Relaxed structures: Fm-3m CaF2(111) on F-43m ZnSe(111)A

4 cells of CaF2(111) on 4 of ZnSe(111)A, with [1-10] along [10-1]; the film is strained by +4.0% and +4.0% in the plane and −3.7% along its normal. The learned potential PET-MAD placed the film on the substrate, for up to three pairs of terminations. DFT then relaxed up to 6 Å on each side of the interface, with the rest of the substrate held and the rest of the film rigid, and the same atoms of each slab alone.

The interface (24 Ca, 48 F, 28 Se and 28 Zn atoms), relaxed in r2SCAN+rVV10:
128
Lattice="7.9828 0 0 -3.9914 6.9133 0 0 0 53.76" pbc="T T F"
Zn 5.972 1.14 7.17
Se -1.987 5.759 7.836
Se -0.062 2.266 7.934
Se 4.044 2.282 7.963
Se 2.007 5.814 7.968
Zn 1.977 3.442 8.701
Zn -1.993 3.614 8.884
Zn -3.844 6.835 8.886
Zn -0.131 6.833 8.889
Se 1.993 3.455 11.18
Se -1.996 3.461 11.31
Se -3.987 6.91 11.311
Se -0.004 6.912 11.315
Zn 1.996 1.152 12.084
Zn 5.987 1.152 12.084
Zn 0 4.609 12.084
Zn 3.991 4.609 12.084
Se 1.996 1.152 14.528
Se 5.987 1.152 14.528
Se 0 4.609 14.528
Se 3.991 4.609 14.528
Zn 0 2.304 15.343
Zn 3.991 2.304 15.343
Zn -1.996 5.761 15.343
Zn 1.996 5.761 15.343
Se 0 2.304 17.787
Se 3.991 2.304 17.787
Se -1.996 5.761 17.787
Se 1.996 5.761 17.787
Zn 0 0 18.602
Zn 3.991 0 18.602
Zn -1.996 3.457 18.602
Zn 1.996 3.457 18.602
Se 0 0 21.046
Se 3.991 0 21.046
Se -1.996 3.457 21.046
Se 1.996 3.457 21.046
Zn 1.996 1.152 21.861
Zn 5.987 1.152 21.861
Zn 0 4.609 21.861
Zn 3.991 4.609 21.861
Se 1.985 1.149 24.297
Se 5.992 1.147 24.297
Se -0.006 4.61 24.319
Se 3.987 4.616 24.297
Zn -0.002 2.301 25.144
Zn 3.99 2.302 25.052
Zn -2.003 5.763 25.148
Zn 1.996 5.76 25.145
Se 3.991 2.299 27.529
Se -0.002 2.111 27.581
Se -2.183 5.864 27.585
Se 2.158 5.851 27.582
Zn -1.876 3.53 27.903
Zn 1.876 3.52 27.903
Zn -0.009 6.764 27.903
F -1.989 3.462 30.011
F 1.977 3.46 30.012
F -0.007 6.894 30.012
F 3.985 6.909 30.403
Ca -0.006 2.252 30.745
Ca -2.044 5.781 30.747
Ca 2.031 5.781 30.746
Ca 3.986 2.3 30.77
F 2.066 1.191 31.467
F 5.905 1.192 31.467
F 3.986 4.517 31.467
F -0.006 4.604 31.453
F -0.006 2.284 33.017
F -2.015 5.764 33.018
F 2.004 5.764 33.018
F 3.986 2.299 33.073
Ca -0.005 4.604 33.741
Ca 1.991 1.148 33.757
Ca 5.981 1.148 33.756
Ca 3.986 4.602 33.757
F -1.989 3.458 34.463
F 1.978 3.458 34.463
F -0.005 6.894 34.463
F 3.986 6.908 34.472
F 1.991 1.146 36.05
F 5.982 1.146 36.05
F -0.005 4.603 36.05
F 3.986 4.603 36.05
Ca 1.99 3.451 36.765
Ca 5.982 3.451 36.765
Ca -0.006 6.907 36.765
Ca 3.986 6.907 36.765
F -0.005 2.299 37.481
F 3.986 2.299 37.481
F -2.001 5.755 37.481
F 1.991 5.755 37.481
F 1.991 3.451 39.068
F 5.982 3.451 39.068
F -0.005 6.908 39.068
F 3.986 6.908 39.068
Ca -0.006 2.299 39.783
Ca 3.986 2.299 39.783
Ca -2.001 5.755 39.783
Ca 1.99 5.755 39.783
F 1.991 1.146 40.499
F 5.982 1.146 40.499
F -0.005 4.603 40.499
F 3.986 4.603 40.499
F -0.004 2.297 42.087
F 3.987 2.297 42.087
F -2 5.754 42.087
F 1.992 5.754 42.087
Ca 1.987 1.146 42.806
Ca 5.978 1.146 42.806
Ca -0.009 4.602 42.806
Ca 3.982 4.602 42.806
F 1.993 3.451 43.529
F 5.985 3.451 43.529
F -0.002 6.907 43.529
F 3.989 6.907 43.529
F 1.997 1.146 45.085
F 5.988 1.146 45.085
F 0.001 4.602 45.085
F 3.992 4.602 45.085
Ca 1.993 3.447 45.816
Ca 5.984 3.447 45.816
Ca -0.003 6.904 45.816
Ca 3.989 6.904 45.816
F 0.002 2.301 46.551
F 3.993 2.301 46.551
F -1.994 5.758 46.551
F 1.998 5.758 46.551

The strained slab of Fm-3m CaF2(111) alone (24 Ca and 48 F atoms), relaxed in r2SCAN+rVV10:
72
Lattice="7.9828 0 0 -3.9914 6.9133 0 0 0 30.24" pbc="T T F"
F 1.995 3.448 6.844
F 5.984 3.455 6.842
F 0.002 6.905 6.848
F 3.987 6.905 6.845
Ca -0.005 2.295 7.58
Ca 3.987 2.297 7.579
Ca -1.998 5.749 7.579
Ca 1.992 5.752 7.579
F 1.994 1.145 8.309
F 5.987 1.152 8.311
F -0.002 4.598 8.312
F 3.988 4.601 8.312
F -0.002 2.296 9.871
F 3.985 2.296 9.865
F -1.999 5.753 9.867
F 1.99 5.754 9.865
Ca 1.99 1.142 10.588
Ca 5.981 1.144 10.59
Ca -0.005 4.599 10.59
Ca 3.984 4.6 10.59
F 5.983 3.448 11.306
F 1.991 3.452 11.308
F -0.005 6.906 11.308
F 3.987 6.905 11.308
F 1.99 1.145 12.897
F 5.981 1.145 12.897
F -0.006 4.601 12.897
F 3.985 4.601 12.897
Ca 1.989 3.449 13.612
Ca 5.981 3.449 13.612
Ca -0.007 6.906 13.612
Ca 3.985 6.906 13.612
F -0.006 2.297 14.328
F 3.985 2.297 14.328
F -2.002 5.753 14.328
F 1.99 5.753 14.328
F 1.99 3.449 15.914
F 5.981 3.449 15.914
F -0.006 6.906 15.914
F 3.985 6.906 15.914
Ca -0.007 2.297 16.63
Ca 3.985 2.297 16.63
Ca -2.002 5.753 16.63
Ca 1.989 5.753 16.63
F 1.99 1.145 17.346
F 5.981 1.145 17.346
F -0.006 4.601 17.346
F 3.985 4.601 17.346
F -0.005 2.295 18.934
F 3.987 2.295 18.934
F -2.001 5.752 18.934
F 1.991 5.752 18.934
Ca 1.986 1.144 19.652
Ca 5.977 1.144 19.652
Ca -0.01 4.601 19.652
Ca 3.981 4.601 19.652
F 1.993 3.449 20.376
F 5.984 3.449 20.376
F -0.003 6.905 20.376
F 3.988 6.905 20.376
F 1.996 1.144 21.932
F 5.987 1.144 21.932
F 0 4.601 21.932
F 3.991 4.601 21.932
Ca 1.992 3.446 22.663
Ca 5.984 3.446 22.663
Ca -0.004 6.902 22.663
Ca 3.988 6.902 22.663
F 0.001 2.299 23.398
F 3.992 2.299 23.398
F -1.995 5.756 23.398
F 1.997 5.756 23.398

The interface (24 Ca, 48 F, 28 Se and 28 Zn atoms), relaxed in r2SCAN+rVV10:
128
Lattice="7.9828 0 0 -3.9914 6.9133 0 0 0 53.76" pbc="T T F"
Se 3.997 2.266 6.575
Se -1.95 5.787 6.581
Se 1.966 5.786 6.577
Zn 4 0.006 7.555
Zn 2.423 3.704 7.603
Zn 5.571 3.703 7.604
Zn 3.998 6.431 7.603
Se 0.004 0.018 9.977
Se 3.994 0.002 10.004
Se 1.983 3.449 9.977
Se -1.98 3.45 9.981
Zn 2.017 1.144 10.801
Zn 5.972 1.144 10.8
Zn 0.002 4.631 10.8
Zn 3.991 4.611 10.809
Se 1.996 1.152 13.246
Se 5.987 1.152 13.246
Se 0 4.609 13.246
Se 3.991 4.609 13.246
Zn 0 2.304 14.061
Zn 3.991 2.304 14.061
Zn -1.996 5.761 14.061
Zn 1.996 5.761 14.061
Se 0 2.304 16.505
Se 3.991 2.304 16.505
Se -1.996 5.761 16.505
Se 1.996 5.761 16.505
Zn 0 0 17.32
Zn 3.991 0 17.32
Zn -1.996 3.457 17.32
Zn 1.996 3.457 17.32
Se 0 0 19.765
Se 3.991 0 19.765
Se -1.996 3.457 19.765
Se 1.996 3.457 19.765
Zn 1.996 1.152 20.579
Zn 5.987 1.152 20.579
Zn 0 4.609 20.579
Zn 3.991 4.609 20.579
Se 1.996 1.152 23.023
Se 5.987 1.152 23.023
Se 0 4.609 23.023
Se 3.991 4.609 23.023
Zn 3.993 2.296 23.749
Zn -1.988 5.764 23.749
Zn 1.991 5.764 23.742
Zn 0.003 2.302 24.114
Se 3.989 2.301 26.162
Se -1.995 5.764 26.162
Se 2.003 5.757 26.152
Zn 0.007 6.909 26.384
Se -0.004 2.307 26.755
Zn 2.209 3.577 27.291
Zn 5.774 3.58 27.292
Zn 3.994 6.67 27.291
Se 3.994 4.608 28.777
F 0.03 2.283 30.511
F 4.022 2.18 30.722
F -1.875 5.794 30.722
F 1.929 5.797 30.733
Ca -1.971 3.439 31.396
Ca 2.028 3.44 31.396
Ca -3.963 6.89 31.395
Ca 0.026 6.896 31.437
F 1.959 1.171 32.134
F 6.083 1.174 32.135
F 0.027 4.51 32.135
F 4.021 4.589 32.114
F -1.982 3.446 33.683
F 2.04 3.446 33.681
F -3.962 6.876 33.681
F 0.029 6.893 33.679
Ca 2.019 1.136 34.41
Ca 6.022 1.136 34.41
Ca 0.029 4.582 34.41
Ca 4.02 4.589 34.407
F 0.029 2.284 35.117
F 4.02 2.278 35.122
F -1.961 5.745 35.123
F 2.019 5.745 35.122
F 2.025 1.133 36.708
F 6.016 1.133 36.708
F 0.029 4.589 36.708
F 4.02 4.589 36.708
Ca 0.029 2.284 37.423
Ca 4.02 2.284 37.423
Ca -1.967 5.741 37.423
Ca 2.025 5.741 37.423
F -1.967 3.437 38.139
F 2.025 3.437 38.139
F -3.962 6.894 38.139
F 0.029 6.894 38.139
F 0.029 2.285 39.725
F 4.02 2.285 39.725
F -1.967 5.742 39.725
F 2.025 5.742 39.725
Ca -1.967 3.437 40.441
Ca 2.025 3.437 40.441
Ca -3.963 6.893 40.441
Ca 0.029 6.893 40.441
F 2.025 1.133 41.157
F 6.016 1.133 41.157
F 0.029 4.59 41.157
F 4.021 4.59 41.157
F -1.965 3.437 42.745
F 2.027 3.437 42.745
F -3.96 6.894 42.745
F 0.031 6.894 42.745
Ca 2.023 1.129 43.463
Ca 6.015 1.129 43.463
Ca 0.028 4.586 43.463
Ca 4.019 4.586 43.463
F 0.031 2.287 44.187
F 4.022 2.287 44.187
F -1.965 5.744 44.187
F 2.026 5.744 44.187
F 2.028 1.137 45.742
F 6.02 1.137 45.742
F 0.033 4.594 45.742
F 4.024 4.594 45.742
Ca 0.033 2.285 46.474
Ca 4.024 2.285 46.474
Ca -1.963 5.742 46.474
Ca 2.029 5.742 46.474
F -1.965 3.444 47.209
F 2.026 3.444 47.209
F -3.961 6.901 47.209
F 0.031 6.901 47.209
